Relaxed crystal structures

CsSrBrCl2 (I4/mcm), relaxed in r2SCAN+rVV10:
{"group": "I4/mcm", "cell": {"a": 7.719, "c": 12.048}, "sites": [["Cs", "4b", 0, 0.5, 0.25], ["Sr", "4c", 0, 0, 0], ["Br", "4a", 0, 0, 0.25], ["Cl", "8h", 0.1772, 0.6772, 0]]}

CsSrF3 (I4/mcm), relaxed in r2SCAN+rVV10:
{"group": "I4/mcm", "cell": {"a": 6.631, "c": 9.544}, "sites": [["Cs", "4b", 0, 0.5, 0.25], ["Sr", "4c", 0, 0, 0], ["F", "4a", 0, 0, 0.25], ["F", "8h", 0.2055, 0.7055, 0]]}

Cs2SrSnBr6 (I4/m), relaxed in r2SCAN+rVV10:
{"group": "I4/m", "cell": {"a": 8.077, "c": 11.98}, "sites": [["Cs", "4d", 0, 0.5, 0.25], ["Sr", "2a", 0, 0, 0], ["Sn", "2b", 0, 0, 0.5], ["Br", "4e", 0, 0, 0.2521], ["Br", "8h", 0.1852, 0.3198, 0]]}

Cs2SrCdBr6 (I4/m), relaxed in r2SCAN+rVV10:
{"group": "I4/m", "cell": {"a": 7.93, "c": 11.592}, "sites": [["Cs", "4d", 0, 0.5, 0.25], ["Sr", "2a", 0, 0, 0], ["Cd", "2b", 0, 0, 0.5], ["Br", "4e", 0, 0, 0.2586], ["Br", "8h", 0.2115, 0.3098, 0]]}

Cs2SrHgBr6 (I4/m), relaxed in r2SCAN+rVV10:
{"group": "I4/m", "cell": {"a": 7.901, "c": 11.821}, "sites": [["Cs", "4d", 0, 0.5, 0.25], ["Sr", "2a", 0, 0, 0], ["Hg", "2b", 0, 0, 0.5], ["Br", "4e", 0, 0, 0.254], ["Br", "8h", 0.2025, 0.3184, 0]]}

Cs2SrPbF6 (I4/m), relaxed in r2SCAN+rVV10:
{"group": "I4/m", "cell": {"a": 6.659, "c": 9.635}, "sites": [["Cs", "4d", 0, 0.5, 0.25], ["Sr", "2a", 0, 0, 0], ["Pb", "2b", 0, 0, 0.5], ["F", "4e", 0, 0, 0.2476], ["F", "8h", 0.1972, 0.2979, 0]]}

Cs2SrCdBr6 (P-3m1), relaxed in r2SCAN+rVV10:
{"group": "P-3m1", "cell": {"a": 7.749, "c": 7.115}, "sites": [["Cs", "2d", "1/3", "2/3", 0.7071], ["Sr", "1a", 0, 0, 0], ["Cd", "1b", 0, 0, 0.5], ["Br", "6i", 0.1697, 0.8303, 0.2726]]}

Cs2SrMgBr6 (P-3m1), relaxed in r2SCAN+rVV10:
{"group": "P-3m1", "cell": {"a": 7.687, "c": 7.15}, "sites": [["Cs", "2d", "1/3", "2/3", 0.7025], ["Sr", "1a", 0, 0, 0], ["Mg", "1b", 0, 0, 0.5], ["Br", "6i", 0.1656, 0.8344, 0.2818]]}

Cs2SrCdBr6 (P-3m1), relaxed in r2SCAN:
{"group": "P-3m1", "cell": {"a": 7.887, "c": 7.275}, "sites": [["Cs", "2d", "1/3", "2/3", 0.6894], ["Sr", "1a", 0, 0, 0], ["Cd", "1b", 0, 0, 0.5], ["Br", "6i", 0.1662, 0.8338, 0.2734]]}

Cs2SrCdBr6 (P21/c), relaxed in r2SCAN+rVV10:
{"group": "P2_1/n", "cell": {"a": 7.974, "b": 8.009, "c": 11.419, "beta": 89.84}, "sites": [["Cs", "4e", 0.9919, 0.0356, 0.2493], ["Sr", "2b", 0.5, 0, 0], ["Cd", "2c", 0, 0.5, 0], ["Br", "4e", 0.0462, 0.5011, 0.2403], ["Br", "4e", 0.7227, 0.2975, 0.0244], ["Br", "4e", 0.2017, 0.2221, 0.9766]]}

Cs2SrCdBr6 (R-3m), relaxed in r2SCAN+rVV10:
{"group": "R-3m", "cell": {"a": 7.886, "c": 41.406}, "sites": [["Cs", "6c", 0, 0, 0.1172], ["Cs", "6c", 0, 0, 0.2905], ["Sr", "3a", 0, 0, 0], ["Sr", "3b", 0, 0, 0.5], ["Cd", "6c", 0, 0, 0.4152], ["Br", "18h", 0.5016, 0.4984, 0.1201], ["Br", "18h", 0.4945, 0.5055, 0.2907]]}
